Relaxed structures: Im-3m Li(100) on I41md TaAs(001)

5 cells of Li(100) on 5 of TaAs(001), with [021] along [2-10]; the film is strained by −1.1% and −1.1% in the plane and +2.0% along its normal. The learned potential PET-MAD placed the film on the substrate, for up to three pairs of terminations. DFT then relaxed up to 6 Å on each side of the interface, with the rest of the substrate held and the rest of the film rigid, and the same atoms of each slab alone.

The interface (As20Li35Ta20), relaxed in r2SCAN+rVV10:
75
Lattice="3.4374 6.8749 0 -6.8749 3.4374 0 0 0 35.84" pbc="T T F"
As 0.003 1.709 7.064
As -3.434 5.146 7.064
As 0.003 5.146 7.064
As -3.434 8.584 7.064
As 0.003 8.584 7.064
Ta -5.15 3.426 8.021
Ta -1.712 3.426 8.021
Ta -5.15 6.864 8.021
Ta -1.712 6.864 8.021
Ta 1.725 6.864 8.021
As -6.871 3.435 10.026
As -3.433 3.435 10.026
As 0.004 3.435 10.026
As -3.433 6.873 10.026
As 0.004 6.873 10.026
Ta -1.715 1.717 11.008
Ta -5.152 5.155 11.008
Ta -1.715 5.155 11.008
Ta 1.722 5.155 11.008
Ta -1.715 8.592 11.008
As -5.152 3.437 12.957
As -1.714 3.436 12.957
As -5.153 6.873 12.957
As -1.714 6.875 12.957
As 1.722 6.874 12.957
Ta -3.429 1.719 13.926
Ta 0 1.718 13.926
Ta -3.432 5.154 13.924
Ta 0.003 5.155 13.925
Ta -3.434 8.593 13.924
As -1.715 1.719 15.92
As -5.154 5.156 15.898
As -1.713 5.155 15.902
As 1.721 5.158 15.897
As -1.713 8.594 15.895
Ta -6.871 3.438 16.759
Ta -3.436 3.441 16.757
Ta 0.008 3.436 16.757
Ta -3.433 6.875 16.755
Ta 0.001 6.876 16.759
Li -5.182 5.145 18.414
Li -1.692 5.11 18.428
Li 1.693 5.171 18.396
Li -1.673 8.622 18.395
Li -1.717 1.74 18.529
Li -3.378 6.924 19.624
Li 0.223 3.459 19.815
Li -3.539 3.611 19.804
Li -0.144 6.844 19.759
Li -3.446 10.109 19.751
Li -1.58 4.103 22.029
Li 1.371 5.853 22.013
Li -1.068 8.709 21.996
Li 0.652 1.318 22.068
Li -3.646 6.651 22.256
Li -1.886 1.547 23.866
Li 0.863 3.609 23.866
Li -3.949 4.297 23.866
Li -1.199 6.359 23.866
Li -3.261 9.109 23.866
Li 0.517 1.206 25.583
Li -1.545 3.956 25.583
Li 1.205 6.018 25.583
Li -3.608 6.706 25.583
Li -0.858 8.768 25.583
Li -1.89 1.555 27.303
Li 0.86 3.617 27.303
Li -3.953 4.305 27.303
Li -1.203 6.367 27.303
Li -3.265 9.117 27.303
Li 0.512 1.213 29.186
Li -1.55 3.963 29.186
Li 1.2 6.025 29.186
Li -3.612 6.713 29.186
Li -0.863 8.775 29.186

The strained slab of Im-3m Li(100) alone (Li35), relaxed in r2SCAN+rVV10:
35
Lattice="3.4374 6.8749 0 -6.8749 3.4374 0 0 0 24" pbc="T T F"
Li 0.522 1.21 6.437
Li -1.54 3.959 6.437
Li 1.21 6.022 6.437
Li -3.602 6.709 6.437
Li -0.853 8.772 6.437
Li -1.883 1.552 8.449
Li 0.867 3.614 8.449
Li -3.946 4.302 8.449
Li -1.196 6.364 8.449
Li -3.258 9.114 8.449
Li 0.524 1.206 10.313
Li -1.538 3.956 10.313
Li 1.211 6.018 10.313
Li -3.601 6.706 10.313
Li -0.851 8.768 10.313
Li -1.881 1.548 12
Li 0.869 3.611 12
Li -3.944 4.298 12
Li -1.194 6.361 12
Li -3.256 9.111 12
Li 0.522 1.208 13.718
Li -1.54 3.957 13.718
Li 1.21 6.02 13.718
Li -3.602 6.707 13.718
Li -0.853 8.77 13.718
Li -1.885 1.556 15.438
Li 0.865 3.619 15.438
Li -3.947 4.306 15.438
Li -1.197 6.369 15.438
Li -3.26 9.119 15.438
Li 0.518 1.214 17.321
Li -1.545 3.964 17.321
Li 1.205 6.027 17.321
Li -3.607 6.714 17.321
Li -0.857 8.777 17.321
